Relaxed structures: P63/mmc BN(0001) on P-4m2 Ga2AsP(100) [zincblende (110)]

15 cells of BN(0001) on 4 of Ga2AsP(100), with [11-20] along [010]; the film is strained by +4.2% and +2.6% in the plane and +0.4% along its normal. The learned potential PET-MAD placed the film on the substrate, for up to three pairs of terminations. DFT then relaxed up to 6 Å on each side of the interface, with the rest of the substrate held and the rest of the film rigid, and the same atoms of each slab alone.

The interface (24 As, 90 B, 48 Ga, 90 N and 24 P atoms), relaxed in r2SCAN+rVV10:
276
Lattice="-7.8245 0 0 -3.9122 -11.1223 0 0 0 56" pbc="T T F"
As -7.824 -10.952 6.935
As -3.912 -10.952 6.935
As -7.824 -5.391 6.935
As -3.912 -5.391 6.935
Ga -9.781 -6.575 7.671
Ga -5.869 -6.575 7.671
Ga -5.869 -1.014 7.671
Ga -1.956 -1.014 7.671
Ga -7.818 -9.688 9.057
Ga -3.906 -9.688 9.057
Ga -7.818 -4.126 9.057
Ga -3.906 -4.126 9.057
P -9.775 -8.339 9.204
P -5.863 -8.339 9.204
P -5.863 -2.777 9.204
P -1.951 -2.777 9.204
As -7.821 -11.084 11.097
As -3.908 -11.084 11.097
As -7.821 -5.523 11.097
As -3.908 -5.523 11.097
Ga -9.776 -6.972 11.154
Ga -5.864 -6.972 11.154
Ga -5.864 -1.411 11.154
Ga -1.952 -1.411 11.154
Ga -7.824 -9.683 13.082
Ga -3.912 -9.683 13.082
P -9.781 -8.342 13.082
P -5.868 -8.342 13.082
Ga -7.824 -4.122 13.082
Ga -3.912 -4.122 13.082
P -5.868 -2.781 13.082
P -1.956 -2.781 13.082
Ga -9.781 -7 15.038
Ga -5.868 -7 15.038
As -7.824 -5.561 15.038
As -3.912 -5.561 15.038
Ga -5.868 -1.439 15.038
Ga -1.956 -1.439 15.038
As -3.912 0 15.038
As 0 0 15.038
Ga -7.824 -9.683 16.994
Ga -3.912 -9.683 16.994
P -9.781 -8.342 16.994
P -5.868 -8.342 16.994
Ga -7.824 -4.122 16.994
Ga -3.912 -4.122 16.994
P -5.868 -2.781 16.994
P -1.956 -2.781 16.994
Ga -9.781 -7 18.95
Ga -5.868 -7 18.95
As -7.824 -5.561 18.95
As -3.912 -5.561 18.95
Ga -5.868 -1.439 18.95
Ga -1.956 -1.439 18.95
As -3.912 0 18.95
As 0 0 18.95
Ga -7.824 -9.683 20.906
Ga -3.912 -9.683 20.906
P -9.781 -8.342 20.906
P -5.868 -8.342 20.906
Ga -7.824 -4.122 20.906
Ga -3.912 -4.122 20.906
P -5.868 -2.781 20.906
P -1.956 -2.781 20.906
Ga -9.781 -7 22.863
Ga -5.868 -7 22.863
As -7.824 -5.561 22.863
As -3.912 -5.561 22.863
Ga -5.868 -1.439 22.863
Ga -1.956 -1.439 22.863
As -3.912 0 22.863
As 0 0 22.863
Ga -7.823 -9.681 24.821
Ga -3.909 -9.681 24.821
P -9.778 -8.328 24.827
P -5.866 -8.327 24.829
Ga -7.822 -4.119 24.82
Ga -3.916 -4.119 24.821
P -5.87 -2.765 24.825
P -1.957 -2.773 24.825
Ga -9.776 -7.016 26.824
Ga -5.865 -7.015 26.83
As -7.823 -5.571 26.799
As -3.906 -5.572 26.8
Ga -5.864 -1.456 26.823
Ga -1.953 -1.454 26.814
As -7.82 -0.014 26.798
As -3.91 -0.013 26.799
Ga -7.816 -9.321 28.378
Ga -3.908 -9.321 28.376
Ga -7.821 -3.747 28.372
Ga -3.909 -3.748 28.372
P -9.774 -8.174 28.888
P -5.861 -8.166 28.902
P -5.865 -2.595 28.898
P -1.953 -2.593 28.887
B -11.092 -10.667 32.225
B -8.485 -10.667 32.227
B -5.877 -10.666 32.235
N -8.482 -9.181 32.222
N -5.875 -9.181 32.242
N -3.268 -9.182 32.223
B -9.788 -8.44 32.228
B -7.178 -8.44 32.232
B -4.572 -8.44 32.235
N -9.785 -6.956 32.249
N -7.178 -6.956 32.234
N -4.567 -6.955 32.234
B -8.482 -6.221 32.234
B -5.873 -6.22 32.228
B -3.263 -6.219 32.236
N -8.481 -4.733 32.22
N -5.874 -4.733 32.223
N -3.265 -4.731 32.221
B -7.177 -3.992 32.236
B -4.57 -3.991 32.232
B -1.96 -3.99 32.241
N -7.179 -2.508 32.243
N -4.569 -2.507 32.243
B -5.874 -1.767 32.228
B -3.264 -1.769 32.243
B -0.658 -1.769 32.244
N -5.877 -0.281 32.224
N -3.269 -0.283 32.226
N -0.66 -0.283 32.225
N -1.961 -2.508 32.272
N -11.09 -10.695 35.503
N -8.48 -10.695 35.505
N -5.872 -10.693 35.506
B -8.482 -9.209 35.506
B -5.871 -9.207 35.506
B -3.265 -9.21 35.505
N -9.786 -8.469 35.506
N -7.176 -8.471 35.504
N -4.567 -8.468 35.507
B -9.788 -6.983 35.505
B -7.179 -6.985 35.506
B -4.573 -6.984 35.507
N -8.483 -6.246 35.507
N -5.876 -6.243 35.506
N -3.269 -6.246 35.506
B -8.484 -4.761 35.506
B -5.874 -4.758 35.507
B -3.264 -4.761 35.508
N -7.179 -4.021 35.506
N -4.568 -4.021 35.506
N -1.962 -4.019 35.506
B -7.177 -2.536 35.506
B -4.571 -2.535 35.506
B -1.96 -2.533 35.505
N -5.874 -1.794 35.506
N -3.267 -1.797 35.507
N -0.655 -1.796 35.509
B -5.873 -0.309 35.505
B -3.263 -0.312 35.507
B -0.657 -0.311 35.507
B -11.089 -10.663 38.757
B -8.481 -10.663 38.757
B -5.873 -10.663 38.757
N -8.481 -9.178 38.757
N -5.873 -9.178 38.757
N -3.265 -9.178 38.757
B -9.785 -8.439 38.757
B -7.177 -8.439 38.757
B -4.569 -8.439 38.757
N -9.785 -6.954 38.757
N -7.177 -6.954 38.757
N -4.569 -6.954 38.757
B -8.481 -6.214 38.757
B -5.873 -6.214 38.757
B -3.265 -6.214 38.757
N -8.481 -4.729 38.757
N -5.873 -4.729 38.757
N -3.265 -4.729 38.757
B -7.177 -3.99 38.757
B -4.569 -3.99 38.757
B -1.961 -3.99 38.757
N -7.177 -2.505 38.757
N -4.569 -2.505 38.757
N -1.961 -2.505 38.757
B -5.873 -1.765 38.757
B -3.265 -1.765 38.757
B -0.657 -1.765 38.757
N -5.873 -0.281 38.757
N -3.265 -0.281 38.757
N -0.657 -0.281 38.757
N -11.088 -10.662 42.005
N -8.48 -10.662 42.005
N -5.872 -10.662 42.005
B -8.48 -9.178 42.005
B -5.872 -9.178 42.005
B -3.264 -9.178 42.005
N -9.784 -8.438 42.005
N -7.176 -8.438 42.005
N -4.568 -8.438 42.005
B -9.784 -6.953 42.005
B -7.176 -6.953 42.005
B -4.568 -6.953 42.005
N -8.48 -6.213 42.005
N -5.872 -6.213 42.005
N -3.264 -6.213 42.005
B -8.48 -4.729 42.005
B -5.872 -4.729 42.005
B -3.264 -4.729 42.005
N -7.176 -3.989 42.005
N -4.568 -3.989 42.005
N -1.96 -3.989 42.005
B -7.176 -2.504 42.005
B -4.568 -2.504 42.005
B -1.96 -2.504 42.005
N -5.872 -1.764 42.005
N -3.264 -1.764 42.005
N -0.656 -1.764 42.005
B -5.872 -0.28 42.005
B -3.264 -0.28 42.005
B -0.655 -0.28 42.005
B -11.076 -10.656 45.41
B -8.468 -10.656 45.41
B -5.86 -10.656 45.41
N -8.467 -9.17 45.41
N -5.859 -9.17 45.41
N -3.251 -9.17 45.41
B -9.772 -8.431 45.41
B -7.164 -8.431 45.41
B -4.556 -8.431 45.41
N -9.771 -6.946 45.41
N -7.163 -6.946 45.41
N -4.555 -6.946 45.41
B -8.468 -6.207 45.41
B -5.86 -6.207 45.41
B -3.251 -6.207 45.41
N -8.467 -4.721 45.41
N -5.859 -4.721 45.41
N -3.251 -4.721 45.41
B -7.164 -3.982 45.41
B -4.556 -3.982 45.41
B -1.947 -3.982 45.41
N -7.163 -2.497 45.41
N -4.555 -2.497 45.41
N -1.947 -2.497 45.41
B -5.86 -1.758 45.41
B -3.252 -1.758 45.41
B -0.643 -1.758 45.41
N -5.859 -0.272 45.41
N -3.251 -0.272 45.41
N -0.643 -0.272 45.41
N -11.082 -10.669 48.803
N -8.474 -10.669 48.803
N -5.866 -10.669 48.803
B -8.473 -9.184 48.801
B -5.865 -9.184 48.801
B -3.257 -9.184 48.801
N -9.778 -8.445 48.803
N -7.17 -8.445 48.803
N -4.562 -8.445 48.803
B -9.777 -6.96 48.801
B -7.169 -6.96 48.801
B -4.561 -6.96 48.801
N -8.474 -6.221 48.803
N -5.866 -6.221 48.803
N -3.258 -6.221 48.803
B -8.473 -4.736 48.801
B -5.865 -4.736 48.801
B -3.257 -4.736 48.801
N -7.17 -3.996 48.803
N -4.562 -3.996 48.803
N -1.953 -3.996 48.803
B -7.169 -2.511 48.801
B -4.561 -2.511 48.801
B -1.953 -2.511 48.801
N -5.866 -1.772 48.803
N -3.258 -1.772 48.803
N -0.649 -1.772 48.803
B -5.865 -0.287 48.801
B -3.257 -0.287 48.801
B -0.649 -0.287 48.801

The strained slab of P63/mmc BN(0001) alone (90 B and 90 N atoms), relaxed in r2SCAN+rVV10:
180
Lattice="-7.8245 0 0 -3.9122 -11.1223 0 0 0 30.24" pbc="T T F"
B -11.068 -10.672 6.698
B -8.46 -10.675 6.698
B -5.852 -10.673 6.698
N -8.46 -9.189 6.696
N -5.852 -9.188 6.696
N -3.244 -9.187 6.696
B -9.763 -8.448 6.698
B -7.156 -8.449 6.698
B -4.548 -8.448 6.698
N -9.765 -6.963 6.696
N -7.156 -6.964 6.696
N -4.548 -6.963 6.696
B -8.46 -6.225 6.698
B -5.852 -6.224 6.698
B -3.244 -6.224 6.698
N -8.46 -4.739 6.696
N -5.852 -4.739 6.696
N -3.244 -4.739 6.696
B -7.156 -4 6.698
B -4.548 -3.999 6.698
B -1.939 -4 6.698
N -7.157 -2.514 6.696
N -4.548 -2.514 6.696
N -1.939 -2.515 6.696
B -5.852 -1.775 6.698
B -3.243 -1.776 6.698
B -0.635 -1.775 6.698
N -5.853 -0.29 6.696
N -3.244 -0.291 6.696
N -0.635 -0.289 6.696
N -11.087 -10.693 10.087
N -8.479 -10.691 10.087
N -5.87 -10.691 10.087
B -8.478 -9.206 10.087
B -5.87 -9.206 10.087
B -3.261 -9.207 10.087
N -9.783 -8.467 10.087
N -7.175 -8.466 10.087
N -4.566 -8.468 10.087
B -9.782 -6.982 10.087
B -7.174 -6.981 10.087
B -4.566 -6.982 10.087
N -8.479 -6.242 10.087
N -5.87 -6.243 10.087
N -3.262 -6.243 10.087
B -8.478 -4.757 10.087
B -5.87 -4.758 10.087
B -3.262 -4.758 10.087
N -7.174 -4.018 10.087
N -4.567 -4.018 10.087
N -1.958 -4.018 10.087
B -7.174 -2.533 10.087
B -4.565 -2.532 10.087
B -1.958 -2.533 10.087
N -5.87 -1.794 10.087
N -3.262 -1.792 10.087
N -0.654 -1.794 10.087
B -5.869 -0.309 10.087
B -3.262 -0.307 10.087
B -0.654 -0.309 10.087
B -11.086 -10.681 13.498
B -8.478 -10.681 13.498
B -5.87 -10.681 13.498
N -8.478 -9.196 13.498
N -5.87 -9.196 13.498
N -3.262 -9.196 13.498
B -9.782 -8.457 13.498
B -7.174 -8.457 13.498
B -4.566 -8.457 13.498
N -9.782 -6.972 13.498
N -7.174 -6.972 13.498
N -4.566 -6.972 13.498
B -8.478 -6.232 13.498
B -5.87 -6.232 13.498
B -3.262 -6.232 13.498
N -8.478 -4.747 13.498
N -5.87 -4.747 13.498
N -3.262 -4.747 13.498
B -7.174 -4.008 13.498
B -4.566 -4.008 13.498
B -1.958 -4.008 13.498
N -7.174 -2.523 13.498
N -4.566 -2.523 13.498
N -1.958 -2.523 13.498
B -5.87 -1.783 13.498
B -3.262 -1.783 13.498
B -0.654 -1.783 13.498
N -5.87 -0.299 13.498
N -3.262 -0.299 13.498
N -0.653 -0.299 13.498
N -11.085 -10.68 16.747
N -8.477 -10.68 16.747
N -5.869 -10.68 16.747
B -8.477 -9.196 16.746
B -5.869 -9.196 16.746
B -3.26 -9.196 16.746
N -9.781 -8.456 16.747
N -7.173 -8.456 16.747
N -4.565 -8.456 16.747
B -9.781 -6.971 16.746
B -7.173 -6.971 16.746
B -4.565 -6.971 16.746
N -8.477 -6.231 16.747
N -5.869 -6.231 16.747
N -3.261 -6.231 16.747
B -8.477 -4.747 16.746
B -5.869 -4.747 16.746
B -3.26 -4.747 16.746
N -7.173 -4.007 16.747
N -4.565 -4.007 16.747
N -1.957 -4.007 16.747
B -7.173 -2.522 16.746
B -4.565 -2.522 16.746
B -1.956 -2.522 16.746
N -5.869 -1.782 16.747
N -3.261 -1.782 16.747
N -0.653 -1.782 16.747
B -5.869 -0.298 16.746
B -3.26 -0.298 16.746
B -0.652 -0.298 16.746
B -11.073 -10.674 20.151
B -8.465 -10.674 20.151
B -5.856 -10.674 20.151
N -8.464 -9.188 20.151
N -5.856 -9.188 20.151
N -3.248 -9.188 20.151
B -9.769 -8.449 20.151
B -7.161 -8.449 20.151
B -4.552 -8.449 20.151
N -9.768 -6.964 20.151
N -7.16 -6.964 20.151
N -4.552 -6.964 20.151
B -8.465 -6.225 20.151
B -5.856 -6.225 20.151
B -3.248 -6.225 20.151
N -8.464 -4.739 20.151
N -5.856 -4.739 20.151
N -3.248 -4.739 20.151
B -7.161 -4 20.151
B -4.552 -4 20.151
B -1.944 -4 20.151
N -7.16 -2.515 20.151
N -4.552 -2.515 20.151
N -1.944 -2.515 20.151
B -5.857 -1.776 20.151
B -3.248 -1.776 20.151
B -0.64 -1.776 20.151
N -5.856 -0.29 20.151
N -3.248 -0.29 20.151
N -0.639 -0.29 20.151
N -11.079 -10.688 23.544
N -8.471 -10.688 23.544
N -5.862 -10.688 23.544
B -8.47 -9.203 23.542
B -5.862 -9.203 23.542
B -3.254 -9.203 23.542
N -9.775 -8.463 23.544
N -7.167 -8.463 23.544
N -4.558 -8.463 23.544
B -9.774 -6.978 23.542
B -7.166 -6.978 23.542
B -4.558 -6.978 23.542
N -8.471 -6.239 23.544
N -5.862 -6.239 23.544
N -3.254 -6.239 23.544
B -8.47 -4.754 23.542
B -5.862 -4.754 23.542
B -3.254 -4.754 23.542
N -7.167 -4.014 23.544
N -4.558 -4.014 23.544
N -1.95 -4.014 23.544
B -7.166 -2.529 23.542
B -4.558 -2.529 23.542
B -1.95 -2.529 23.542
N -5.862 -1.79 23.544
N -3.254 -1.79 23.544
N -0.646 -1.79 23.544
B -5.862 -0.305 23.542
B -3.254 -0.305 23.542
B -0.646 -0.305 23.542

The interface (24 As, 90 B, 48 Ga, 90 N and 24 P atoms), relaxed in r2SCAN+rVV10:
276
Lattice="-7.8245 0 0 -3.9122 -11.1223 0 0 0 56" pbc="T T F"
P -9.78 -8.175 6.875
P -5.868 -8.175 6.875
P -5.868 -2.614 6.875
P -1.956 -2.614 6.875
Ga -7.826 -9.314 7.416
Ga -3.914 -9.314 7.416
Ga -7.826 -3.753 7.416
Ga -3.914 -3.753 7.416
Ga -9.775 -7.006 8.942
Ga -5.863 -7.006 8.942
Ga -5.863 -1.445 8.942
Ga -1.951 -1.445 8.942
As -7.82 -5.57 8.986
As -3.907 -5.57 8.986
As -7.82 -0.009 8.986
As -3.908 -0.009 8.986
P -9.779 -8.326 10.943
P -5.867 -8.326 10.943
P -5.867 -2.765 10.943
P -1.955 -2.765 10.943
Ga -7.823 -9.679 10.957
Ga -3.91 -9.679 10.957
Ga -7.823 -4.118 10.957
Ga -3.91 -4.118 10.957
Ga -9.781 -7 12.904
Ga -5.868 -7 12.904
As -7.824 -5.561 12.904
As -3.912 -5.561 12.904
Ga -5.868 -1.439 12.904
Ga -1.956 -1.439 12.904
As -3.912 0 12.904
As 0 0 12.904
Ga -7.824 -9.683 14.86
Ga -3.912 -9.683 14.86
P -9.781 -8.342 14.86
P -5.868 -8.342 14.86
Ga -7.824 -4.122 14.86
Ga -3.912 -4.122 14.86
P -5.868 -2.781 14.86
P -1.956 -2.781 14.86
Ga -9.781 -7 16.816
Ga -5.868 -7 16.816
As -7.824 -5.561 16.816
As -3.912 -5.561 16.816
Ga -5.868 -1.439 16.816
Ga -1.956 -1.439 16.816
As -3.912 0 16.816
As 0 0 16.816
Ga -7.824 -9.683 18.772
Ga -3.912 -9.683 18.772
P -9.781 -8.342 18.772
P -5.868 -8.342 18.772
Ga -7.824 -4.122 18.772
Ga -3.912 -4.122 18.772
P -5.868 -2.781 18.772
P -1.956 -2.781 18.772
Ga -9.781 -7 20.728
Ga -5.868 -7 20.728
As -7.824 -5.561 20.728
As -3.912 -5.561 20.728
Ga -5.868 -1.439 20.728
Ga -1.956 -1.439 20.728
As -3.912 0 20.728
As 0 0 20.728
Ga -7.824 -9.683 22.684
Ga -3.912 -9.683 22.684
P -9.781 -8.342 22.684
P -5.868 -8.342 22.684
Ga -7.824 -4.122 22.684
Ga -3.912 -4.122 22.684
P -5.868 -2.781 22.684
P -1.956 -2.781 22.684
Ga -9.776 -6.982 24.618
Ga -5.871 -6.983 24.618
Ga -5.868 -1.416 24.614
Ga -1.956 -1.421 24.618
As -7.822 -11.09 24.676
As -3.915 -11.091 24.676
As -7.823 -5.526 24.678
As -3.912 -5.535 24.672
P -9.776 -8.347 26.579
P -5.861 -8.347 26.577
P -5.869 -2.778 26.575
P -1.962 -2.784 26.578
Ga -7.819 -9.698 26.718
Ga -3.907 -9.699 26.716
Ga -7.825 -4.13 26.716
Ga -3.917 -4.137 26.711
Ga -9.778 -6.588 28.115
Ga -5.871 -6.59 28.106
Ga -5.859 -1.023 28.112
Ga -1.956 -1.03 28.117
As -3.908 -10.962 28.843
As -7.82 -5.39 28.845
As -3.918 -5.4 28.834
As -7.818 -10.95 28.852
B -11.309 -10.874 32.296
B -8.698 -10.871 32.296
B -6.092 -10.873 32.297
N -8.699 -9.386 32.297
N -6.089 -9.386 32.295
N -3.482 -9.387 32.307
B -10.002 -8.649 32.299
B -7.395 -8.648 32.296
B -4.785 -8.648 32.294
N -10.006 -7.163 32.286
N -7.397 -7.162 32.291
N -4.788 -7.163 32.289
B -8.701 -6.421 32.3
B -6.092 -6.423 32.298
B -3.484 -6.421 32.295
N -8.703 -4.938 32.32
N -6.095 -4.939 32.3
N -3.485 -4.936 32.325
B -7.399 -4.199 32.298
B -4.79 -4.2 32.303
B -2.18 -4.199 32.31
N -7.395 -2.712 32.291
N -4.788 -2.714 32.289
N -2.179 -2.712 32.293
B -6.091 -1.973 32.286
B -3.485 -1.975 32.297
B -0.875 -1.973 32.3
N -6.09 -0.488 32.29
N -3.483 -0.491 32.31
N -0.877 -0.49 32.305
N -11.31 -10.89 35.589
N -8.702 -10.89 35.59
N -6.094 -10.892 35.591
B -8.703 -9.404 35.586
B -6.094 -9.406 35.59
B -3.487 -9.405 35.588
N -10.007 -8.665 35.59
N -7.398 -8.665 35.591
N -4.79 -8.664 35.591
B -10.007 -7.18 35.586
B -7.396 -7.18 35.59
B -4.79 -7.181 35.593
N -8.702 -6.441 35.589
N -6.092 -6.441 35.593
N -3.487 -6.441 35.59
B -8.703 -4.953 35.591
B -6.093 -4.956 35.59
B -3.485 -4.955 35.59
N -7.397 -4.218 35.594
N -4.79 -4.216 35.592
N -2.183 -4.214 35.593
B -7.396 -2.732 35.589
B -4.788 -2.731 35.59
B -2.182 -2.73 35.593
N -6.092 -1.989 35.59
N -3.484 -1.989 35.591
N -0.877 -1.991 35.592
B -6.094 -0.505 35.591
B -3.486 -0.505 35.592
B -0.877 -0.505 35.59
B -11.31 -10.861 38.846
B -8.702 -10.861 38.846
B -6.094 -10.861 38.846
N -8.702 -9.376 38.846
N -6.094 -9.376 38.846
N -3.486 -9.376 38.846
B -10.006 -8.637 38.846
B -7.398 -8.637 38.846
B -4.79 -8.637 38.846
N -10.006 -7.152 38.846
N -7.398 -7.152 38.846
N -4.79 -7.152 38.846
B -8.702 -6.412 38.846
B -6.094 -6.412 38.846
B -3.486 -6.412 38.846
N -8.702 -4.928 38.846
N -6.094 -4.928 38.846
N -3.486 -4.928 38.846
B -7.398 -4.188 38.846
B -4.79 -4.188 38.846
B -2.182 -4.188 38.846
N -7.398 -2.703 38.846
N -4.79 -2.703 38.846
N -2.182 -2.703 38.846
B -6.094 -1.963 38.846
B -3.486 -1.963 38.846
B -0.878 -1.963 38.846
N -6.094 -0.479 38.846
N -3.486 -0.479 38.846
N -0.877 -0.479 38.846
N -11.309 -10.86 42.095
N -8.701 -10.86 42.095
N -6.093 -10.86 42.095
B -8.701 -9.376 42.094
B -6.093 -9.376 42.094
B -3.485 -9.376 42.094
N -10.005 -8.636 42.095
N -7.397 -8.636 42.095
N -4.789 -8.636 42.095
B -10.005 -7.151 42.094
B -7.397 -7.151 42.094
B -4.789 -7.151 42.094
N -8.701 -6.411 42.095
N -6.093 -6.411 42.095
N -3.485 -6.411 42.095
B -8.701 -4.927 42.094
B -6.093 -4.927 42.094
B -3.485 -4.927 42.094
N -7.397 -4.187 42.095
N -4.789 -4.187 42.095
N -2.181 -4.187 42.095
B -7.397 -2.702 42.094
B -4.789 -2.702 42.094
B -2.18 -2.702 42.094
N -6.093 -1.962 42.095
N -3.485 -1.962 42.095
N -0.877 -1.962 42.095
B -6.093 -0.478 42.094
B -3.485 -0.478 42.094
B -0.876 -0.478 42.094
B -11.297 -10.854 45.499
B -8.689 -10.854 45.499
B -6.081 -10.854 45.499
N -8.688 -9.368 45.499
N -6.08 -9.368 45.499
N -3.472 -9.368 45.499
B -9.993 -8.629 45.499
B -7.385 -8.629 45.499
B -4.777 -8.629 45.499
N -9.992 -7.144 45.499
N -7.384 -7.144 45.499
N -4.776 -7.144 45.499
B -8.689 -6.405 45.499
B -6.081 -6.405 45.499
B -3.472 -6.405 45.499
N -8.688 -4.919 45.499
N -6.08 -4.919 45.499
N -3.472 -4.919 45.499
B -7.385 -4.18 45.499
B -4.777 -4.18 45.499
B -2.168 -4.18 45.499
N -7.384 -2.695 45.499
N -4.776 -2.695 45.499
N -2.168 -2.695 45.499
B -6.081 -1.956 45.499
B -3.472 -1.956 45.499
B -0.864 -1.956 45.499
N -6.08 -0.47 45.499
N -3.472 -0.47 45.499
N -0.864 -0.47 45.499
N -11.303 -10.867 48.892
N -8.695 -10.867 48.892
N -6.087 -10.867 48.892
B -8.694 -9.383 48.89
B -6.086 -9.383 48.89
B -3.478 -9.383 48.89
N -9.999 -8.643 48.892
N -7.391 -8.643 48.892
N -4.782 -8.643 48.892
B -9.998 -7.158 48.89
B -7.39 -7.158 48.89
B -4.782 -7.158 48.89
N -8.695 -6.419 48.892
N -6.087 -6.419 48.892
N -3.478 -6.419 48.892
B -8.694 -4.934 48.89
B -6.086 -4.934 48.89
B -3.478 -4.934 48.89
N -7.391 -4.194 48.892
N -4.782 -4.194 48.892
N -2.174 -4.194 48.892
B -7.39 -2.709 48.89
B -4.782 -2.709 48.89
B -2.174 -2.709 48.89
N -6.087 -1.97 48.892
N -3.478 -1.97 48.892
N -0.87 -1.97 48.892
B -6.086 -0.485 48.89
B -3.478 -0.485 48.89
B -0.87 -0.485 48.89
